Relaxed structures from a DFT study of In on Si's site at the perfect screw dislocation in Si (Fd-3m)

They can include metastable forms and reference structures, such as a clean host or a free molecule. Learned potentials proposed many of the starting structures, and made any amorphous part.

The defect in the dipole's cell (InSi575, net moment 1 μB), relaxed in r2SCAN:
576
Lattice="20.3435 -18.8596 1.9249 19.8426 18.8596 -1.9245 0 0 15.3992" pbc="T T T"
Si 28.892 9.819 -0.965
Si 13.284 8.965 -0.684
Si 26.657 9.08 -0.745
Si 24.427 5.963 -0.56
Si 13.279 6.61 -0.62
Si 15.504 9.773 -0.55
Si 24.412 13.01 -0.58
Si 17.762 5.878 -0.46
Si 19.979 6.686 -0.454
Si 19.972 9.042 -0.496
Si 22.194 9.847 -0.541
Si 15.504 12.131 -0.518
Si 22.189 12.205 -0.488
Si 17.722 12.934 -0.445
Si 17.788 3.524 -0.319
Si 17.703 15.29 -0.315
Si 19.914 16.106 -0.295
Si 15.73 0.365 -0.024
Si 39.066 0.388 0.005
Si 19.853 18.458 -0.048
Si 13.567 -0.452 0.052
Si 5.596 0.442 0.081
Si 28.816 0.556 0.191
Si 24.651 -3.491 0.416
Si 13.503 -2.811 0.363
Si 5.486 2.787 0.36
Si 34.527 3.473 0.379
Si 32.307 2.655 0.495
Si 11.318 -3.701 0.643
Si 26.864 -2.665 0.579
Si 7.717 3.51 0.612
Si 11.307 -6.019 0.716
Si 7.71 5.885 0.711
Si 30.022 6.677 0.835
Si 29.144 -9.034 0.932
Si 29.145 -6.67 0.856
Si 30.024 9.034 0.912
Si 9.055 -6.683 1.038
Si 9.926 9.016 0.982
Si 9.925 6.652 1.058
Si 31.361 -5.901 1.189
Si 27.761 3.692 1.208
Si 27.769 6.009 1.15
Si 12.162 9.761 1.197
Si 25.546 9.849 1.231
Si 31.354 -3.528 1.281
Si 25.545 12.214 1.295
Si 6.763 -2.664 1.376
Si 12.202 2.678 1.354
Si 14.408 5.845 1.35
Si 16.63 6.646 1.44
Si 23.322 6.71 1.397
Si 16.625 9.003 1.391
Si 23.317 9.067 1.368
Si 18.846 9.807 1.43
Si 14.381 12.913 1.395
Si 4.545 -3.486 1.497
Si 33.586 -2.803 1.53
Si 25.544 2.871 1.467
Si 14.423 3.487 1.496
Si 21.102 5.907 1.478
Si 18.838 12.163 1.473
Si 21.056 12.969 1.461
Si 10.283 -0.55 1.605
Si 18.912 2.737 1.639
Si 21.123 3.551 1.611
Si 21.029 15.323 1.602
Si 25.448 0.556 1.728
Si 33.484 -0.457 1.795
Si 23.336 -0.363 1.909
Si 2.199 0.417 1.905
Si 12.401 0.354 1.886
Si 18.982 0.387 1.908
Si 35.706 0.36 1.9
Si 16.777 -0.43 1.959
Si 6.676 -0.339 2.027
Si 19.159 -16.12 2.177
Si 21.37 -15.304 2.201
Si 21.297 -3.526 2.226
Si 16.832 -2.783 2.192
Si 21.349 -12.949 2.334
Si 19.092 -6.694 2.344
Si 14.62 -3.587 2.293
Si 23.514 -2.707 2.283
Si 35.655 2.704 2.256
Si 4.361 3.576 2.287
Si 16.884 -12.217 2.37
Si 23.567 -12.145 2.413
Si 16.877 -9.858 2.423
Si 23.566 -9.786 2.449
Si 19.099 -9.052 2.385
Si 14.633 -5.942 2.421
Si 21.311 -5.885 2.36
Si 14.661 -13.022 2.456
Si 25.793 -6.618 2.532
Si 10.154 -2.774 2.511
Si 31.169 3.507 2.537
Si 12.416 -9.087 2.618
Si 25.786 -8.977 2.591
Si 12.418 -6.739 2.628
Si 28.036 -3.475 2.636
Si 28.995 0.586 2.628
Si 28.031 -5.854 2.721
Si 8.812 2.869 2.659
Si 31.166 5.865 2.686
Si 8.709 0.562 2.933
Si 28.893 9.827 2.892
Si 7.934 -5.867 3.031
Si 28.93 2.865 3.034
Si 11.058 5.849 3.05
Si 32.509 -6.747 3.114
Si 26.664 6.709 3.14
Si 26.663 9.069 3.134
Si 7.946 -3.498 3.152
Si 30.261 -2.774 3.23
Si 11.06 3.482 3.187
Si 13.283 6.634 3.234
Si 13.277 8.997 3.171
Si 24.439 5.931 3.32
Si 15.504 9.781 3.3
Si 22.191 9.84 3.307
Si 15.498 12.137 3.332
Si 24.409 12.998 3.259
Si 34.715 -3.59 3.448
Si 24.451 3.573 3.44
Si 17.755 5.87 3.388
Si 19.974 6.678 3.393
Si 19.969 9.034 3.352
Si 22.187 12.197 3.359
Si 17.717 12.941 3.406
Si 36.927 -2.785 3.549
Si 3.396 -2.718 3.479
Si 15.561 2.698 3.477
Si 17.777 3.513 3.526
Si 17.695 15.298 3.538
Si 22.239 2.771 3.557
Si 19.906 16.108 3.561
In 26.841 -0.341 3.707
Si 3.243 -0.378 3.819
Si 36.877 -0.431 3.778
Si 15.601 0.356 3.833
Si 22.288 0.421 3.831
Si 39.083 0.384 3.831
Si 19.835 18.459 3.826
Si 13.376 -0.46 3.933
Si 20.099 -0.4 3.862
Si 5.407 0.437 3.899
Si 32.546 0.354 3.854
Si 22.495 -16.092 4.1
Si 18.03 -15.346 4.134
Si 17.953 -3.567 4.132
Si 20.164 -2.751 4.115
Si 30.43 -0.543 4.084
Si 13.489 -2.804 4.211
Si 5.473 2.796 4.212
Si 34.52 3.488 4.243
Si 18.006 -12.99 4.274
Si 24.688 -12.929 4.34
Si 20.225 -12.183 4.269
Si 20.216 -9.826 4.313
Si 15.757 -6.722 4.334
Si 22.429 -6.669 4.311
Si 17.975 -5.921 4.262
Si 24.645 -3.505 4.285
Si 13.55 -12.231 4.428
Si 15.761 -9.078 4.364
Si 22.438 -9.026 4.36
Si 24.648 -5.868 4.418
Si 32.299 2.678 4.372
Si 26.91 -12.148 4.514
Si 13.544 -9.881 4.496
Si 26.911 -9.792 4.531
Si 11.257 -3.527 4.458
Si 26.891 -2.83 4.524
Si 7.657 3.685 4.498
Si 11.265 -5.902 4.553
Si 7.67 6.004 4.577
Si 29.149 -6.683 4.712
Si 30.017 6.645 4.676
Si 29.141 -9.043 4.778
Si 9.93 9.024 4.834
Si 30.017 9.01 4.757
Si 9.05 -6.669 4.897
Si 9.922 6.666 4.902
Si 31.404 -6.022 5.028
Si 27.802 5.859 5.012
Si 31.421 -3.703 5.096
Si 27.814 3.472 5.092
Si 12.16 9.774 5.075
Si 25.532 9.869 5.078
Si 25.531 12.224 5.148
Si 6.772 -2.696 5.197
Si 12.212 2.648 5.232
Si 14.407 5.832 5.197
Si 23.312 6.71 5.247
Si 16.625 9 5.239
Si 23.312 9.068 5.217
Si 4.552 -3.504 5.334
Si 14.431 3.469 5.349
Si 21.094 5.908 5.328
Si 16.629 6.641 5.29
Si 18.848 9.806 5.278
Si 18.843 12.164 5.319
Si 14.385 12.913 5.255
Si 21.063 12.972 5.308
Si 33.605 -2.812 5.38
Si 25.575 2.76 5.363
Si 21.04 15.329 5.447
Si 8.689 0.532 5.453
Si 18.902 2.737 5.485
Si 21.113 3.553 5.46
Si 33.686 -0.455 5.694
Si 6.571 -0.372 5.732
Si 18.962 0.385 5.734
Si 16.774 -0.435 5.761
Si 23.393 -0.383 5.8
Si 2.198 0.415 5.804
Si 25.575 0.423 5.808
Si 35.845 0.362 5.77
Si 12.298 0.323 5.88
Si 19.165 -16.125 6.021
Si 21.376 -15.315 6.047
Si 16.823 -2.785 6.032
Si 14.613 -3.595 6.138
Si 21.279 -3.537 6.078
Si 23.493 -2.729 6.143
Si 35.677 2.702 6.099
Si 4.357 3.572 6.143
Si 21.352 -12.96 6.183
Si 16.884 -12.213 6.224
Si 19.097 -9.053 6.238
Si 19.087 -6.697 6.199
Si 21.306 -5.893 6.213
Si 14.663 -13.015 6.318
Si 23.57 -12.159 6.264
Si 16.876 -9.856 6.276
Si 23.562 -9.803 6.299
Si 14.629 -5.95 6.262
Si 12.406 -9.092 6.44
Si 25.789 -9.026 6.437
Si 12.406 -6.735 6.43
Si 25.783 -6.666 6.38
Si 8.82 2.754 6.365
Si 31.122 3.475 6.419
Si 28.037 -3.586 6.499
Si 10.163 -2.884 6.504
Si 31.134 5.845 6.543
Si 28.022 -5.931 6.601
Si 30.351 -0.578 6.626
Si 28.889 9.812 6.735
Si 10.264 -0.579 6.782
Si 7.917 -5.864 6.889
Si 30.272 -2.887 6.938
Si 11.041 5.845 6.893
Si 26.654 6.713 6.939
Si 32.507 -6.732 7.012
Si 7.915 -3.498 7.031
Si 11.028 3.477 7.009
Si 13.284 8.964 7.016
Si 26.656 9.065 6.953
Si 28.911 2.745 7.053
Si 13.278 6.609 7.078
Si 15.503 9.772 7.15
Si 24.412 13.009 7.118
Si 17.76 5.877 7.24
Si 24.436 5.925 7.157
Si 19.978 6.684 7.246
Si 19.971 9.041 7.204
Si 22.193 9.845 7.158
Si 15.505 12.13 7.182
Si 22.188 12.204 7.211
Si 34.714 -3.593 7.305
Si 3.415 -2.72 7.321
Si 15.577 2.705 7.336
Si 24.446 3.564 7.285
Si 17.723 12.934 7.254
Si 36.924 -2.783 7.411
Si 22.231 2.762 7.399
Si 17.787 3.523 7.381
Si 17.704 15.289 7.386
Si 19.914 16.107 7.405
Si 32.389 0.317 7.548
Si 3.373 -0.376 7.678
Si 20.045 -0.407 7.705
Si 36.887 -0.433 7.682
Si 15.73 0.363 7.675
Si 22.238 0.409 7.669
Si 39.072 0.388 7.708
Si 19.857 18.458 7.654
Si 13.566 -0.454 7.751
Si 26.654 -0.39 7.759
Si 5.597 0.441 7.78
Si 22.489 -16.092 7.961
Si 18.042 -15.338 7.98
Si 17.935 -3.568 7.982
Si 20.144 -2.757 7.965
Si 28.778 0.525 7.969
Si 18.014 -12.985 8.122
Si 20.231 -12.18 8.115
Si 17.96 -5.924 8.113
Si 24.64 -3.513 8.121
Si 13.502 -2.813 8.062
Si 5.486 2.785 8.061
Si 34.525 3.468 8.08
Si 24.688 -12.932 8.201
Si 20.221 -9.825 8.161
Si 15.749 -9.084 8.215
Si 22.442 -9.022 8.208
Si 15.742 -6.727 8.186
Si 22.434 -6.666 8.161
Si 32.306 2.643 8.196
Si 13.523 -12.233 8.281
Si 13.521 -9.869 8.345
Si 24.657 -5.871 8.262
Si 11.317 -3.703 8.343
Si 26.864 -2.715 8.285
Si 7.717 3.507 8.312
Si 26.904 -12.134 8.414
Si 26.908 -9.785 8.412
Si 11.305 -6.023 8.416
Si 7.71 5.881 8.412
Si 30.014 6.667 8.534
Si 29.15 -9.06 8.644
Si 29.156 -6.706 8.58
Si 30.02 9.026 8.612
Si 9.053 -6.689 8.738
Si 9.929 9.004 8.692
Si 9.927 6.643 8.763
Si 31.365 -5.909 8.892
Si 27.749 3.678 8.92
Si 27.762 5.999 8.854
Si 12.163 9.757 8.899
Si 25.546 9.848 8.926
Si 31.363 -3.533 8.98
Si 14.407 5.844 9.05
Si 25.545 12.213 8.992
Si 6.763 -2.664 9.075
Si 12.201 2.677 9.053
Si 16.629 6.646 9.139
Si 23.321 6.707 9.094
Si 16.624 9.003 9.09
Si 23.317 9.066 9.063
Si 18.845 9.807 9.129
Si 14.382 12.912 9.096
Si 4.545 -3.487 9.196
Si 33.591 -2.804 9.231
Si 25.564 2.789 9.216
Si 14.421 3.486 9.195
Si 21.101 5.904 9.177
Si 18.838 12.163 9.173
Si 21.055 12.972 9.158
Si 10.282 -0.55 9.302
Si 18.91 2.736 9.339
Si 21.122 3.548 9.313
Si 21.029 15.325 9.301
Si 33.48 -0.458 9.494
Si 23.327 -0.385 9.631
Si 2.202 0.418 9.606
Si 12.4 0.353 9.584
Si 18.965 0.386 9.621
Si 25.493 0.432 9.577
Si 35.704 0.359 9.601
Si 16.764 -0.432 9.665
Si 6.676 -0.34 9.727
Si 19.16 -16.121 9.877
Si 21.37 -15.305 9.901
Si 21.273 -3.541 9.923
Si 16.826 -2.785 9.894
Si 21.348 -12.95 10.035
Si 19.085 -6.701 10.045
Si 14.615 -3.591 9.994
Si 23.484 -2.727 9.978
Si 35.658 2.703 9.955
Si 4.362 3.576 9.987
Si 16.88 -12.221 10.07
Si 23.566 -12.148 10.114
Si 16.873 -9.863 10.123
Si 23.565 -9.79 10.15
Si 19.095 -9.058 10.085
Si 14.628 -5.946 10.122
Si 21.303 -5.895 10.061
Si 14.657 -13.028 10.156
Si 25.79 -6.631 10.233
Si 10.153 -2.774 10.21
Si 31.155 3.48 10.239
Si 12.412 -9.092 10.318
Si 25.785 -8.986 10.291
Si 12.414 -6.744 10.328
Si 28.041 -3.504 10.319
Si 28.029 -5.872 10.427
Si 8.812 2.867 10.36
Si 31.152 5.846 10.383
Si 28.805 0.555 10.496
Si 8.709 0.561 10.633
Si 28.892 9.829 10.591
Si 7.934 -5.868 10.729
Si 32.512 -6.751 10.816
Si 28.907 2.864 10.758
Si 11.06 5.844 10.754
Si 26.659 6.721 10.837
Si 26.661 9.077 10.831
Si 7.946 -3.499 10.851
Si 30.257 -2.782 10.923
Si 11.06 3.479 10.89
Si 13.283 6.633 10.935
Si 13.278 8.995 10.873
Si 24.437 5.936 11.015
Si 15.504 9.781 11.001
Si 22.188 9.846 11
Si 15.498 12.137 11.033
Si 24.409 12.999 10.957
Si 34.715 -3.591 11.15
Si 24.451 3.58 11.138
Si 17.752 5.871 11.086
Si 19.972 6.679 11.092
Si 19.969 9.036 11.05
Si 22.186 12.201 11.055
Si 17.717 12.941 11.106
Si 3.396 -2.717 11.178
Si 15.559 2.698 11.176
Si 17.774 3.515 11.225
Si 17.695 15.298 11.239
Si 36.927 -2.785 11.25
Si 22.242 2.768 11.258
Si 19.906 16.109 11.261
Si 26.775 -0.34 11.426
Si 3.244 -0.377 11.52
Si 36.877 -0.431 11.477
Si 15.59 0.356 11.536
Si 22.284 0.418 11.543
Si 32.511 0.357 11.54
Si 39.084 0.386 11.53
Si 19.834 18.459 11.526
Si 13.369 -0.46 11.634
Si 20.094 -0.402 11.566
Si 5.408 0.438 11.599
Si 22.496 -16.092 11.8
Si 18.033 -15.344 11.834
Si 17.949 -3.569 11.833
Si 20.159 -2.753 11.817
Si 30.395 -0.556 11.806
Si 13.488 -2.804 11.912
Si 5.473 2.796 11.912
Si 34.523 3.489 11.941
Si 18.008 -12.988 11.974
Si 24.688 -12.93 12.041
Si 20.228 -12.179 11.969
Si 20.221 -9.821 12.013
Si 15.754 -6.727 12.034
Si 22.438 -6.656 12.01
Si 17.971 -5.924 11.963
Si 24.638 -3.485 11.964
Si 13.539 -12.243 12.127
Si 15.756 -9.084 12.064
Si 22.443 -9.015 12.059
Si 24.661 -5.848 12.112
Si 26.859 -2.663 12.094
Si 32.303 2.682 12.072
Si 26.911 -12.15 12.215
Si 13.538 -9.889 12.196
Si 26.911 -9.795 12.232
Si 11.256 -3.527 12.158
Si 7.657 3.686 12.199
Si 11.265 -5.901 12.252
Si 7.67 6.005 12.277
Si 29.148 -6.684 12.416
Si 30.021 6.656 12.374
Si 29.14 -9.044 12.482
Si 9.93 9.025 12.535
Si 30.02 9.018 12.455
Si 9.049 -6.668 12.596
Si 9.922 6.667 12.604
Si 31.402 -6.024 12.726
Si 27.802 5.896 12.712
Si 31.414 -3.705 12.797
Si 27.808 3.526 12.793
Si 12.16 9.776 12.775
Si 25.531 9.876 12.776
Si 25.531 12.229 12.847
Si 6.773 -2.695 12.896
Si 12.212 2.647 12.933
Si 14.408 5.832 12.898
Si 23.305 6.731 12.933
Si 16.626 9.001 12.939
Si 23.308 9.082 12.909
Si 4.552 -3.503 13.033
Si 14.431 3.47 13.05
Si 21.093 5.911 13.024
Si 16.63 6.642 12.99
Si 18.848 9.807 12.977
Si 18.843 12.164 13.019
Si 14.383 12.914 12.954
Si 21.063 12.973 13.007
Si 33.598 -2.811 13.078
Si 25.579 2.796 13.062
Si 21.041 15.329 13.147
Si 8.69 0.533 13.154
Si 18.9 2.739 13.182
Si 21.111 3.555 13.157
Si 33.669 -0.45 13.38
Si 6.572 -0.372 13.432
Si 18.954 0.387 13.431
Si 25.695 0.451 13.357
Si 16.768 -0.435 13.459
Si 23.466 -0.366 13.469
Si 2.198 0.416 13.503
Si 35.834 0.362 13.461
Si 12.296 0.323 13.582
Si 19.167 -16.124 13.721
Si 21.378 -15.313 13.747
Si 16.824 -2.784 13.734
Si 14.614 -3.594 13.838
Si 21.291 -3.525 13.776
Si 23.507 -2.708 13.833
Si 35.678 2.703 13.798
Si 4.358 3.575 13.842
Si 21.354 -12.956 13.882
Si 16.885 -12.21 13.923
Si 19.1 -9.048 13.937
Si 19.094 -6.691 13.898
Si 21.314 -5.882 13.912
Si 14.663 -13.013 14.017
Si 23.573 -12.152 13.963
Si 16.879 -9.853 13.975
Si 23.566 -9.795 13.998
Si 14.631 -5.948 13.962
Si 12.408 -9.087 14.139
Si 25.793 -9.012 14.134
Si 12.408 -6.731 14.129
Si 25.787 -6.649 14.075
Si 28.005 -3.491 14.146
Si 8.821 2.755 14.065
Si 31.135 3.493 14.112
Si 10.163 -2.882 14.204
Si 31.142 5.86 14.24
Si 28.011 -5.862 14.268
Si 30.379 -0.582 14.303
Si 10.263 -0.577 14.484
Si 7.918 -5.861 14.588
Si 30.259 -2.881 14.635
Si 11.042 5.846 14.593
Si 26.654 6.733 14.641
Si 32.504 -6.73 14.712
Si 7.916 -3.496 14.73
Si 28.924 2.781 14.725
Si 11.028 3.478 14.71
Si 34.71 -3.592 15.003
Si 3.416 -2.72 15.02
Si 15.578 2.706 15.035
Si 24.429 3.623 14.953
Si 36.92 -2.783 15.11
Si 22.233 2.773 15.095
Si 32.397 0.326 15.249
Si 22.268 0.417 15.334
Si 3.372 -0.376 15.377
Si 20.066 -0.399 15.383
Si 36.879 -0.433 15.375
Si 26.676 -0.341 15.394
Si 22.49 -16.09 15.661
Si 18.043 -15.337 15.679
Si 17.947 -3.561 15.681
Si 20.16 -2.748 15.664
Si 18.016 -12.982 15.821
Si 20.233 -12.176 15.814
Si 17.967 -5.917 15.812
Si 24.69 -12.928 15.9
Si 20.225 -9.82 15.86
Si 15.754 -9.078 15.914
Si 22.446 -9.013 15.907
Si 15.748 -6.721 15.885
Si 22.442 -6.655 15.86
Si 13.53 -12.224 15.979
Si 13.526 -9.861 16.044
Si 24.665 -5.852 15.958
Si 26.904 -12.127 16.113
Si 26.908 -9.776 16.108
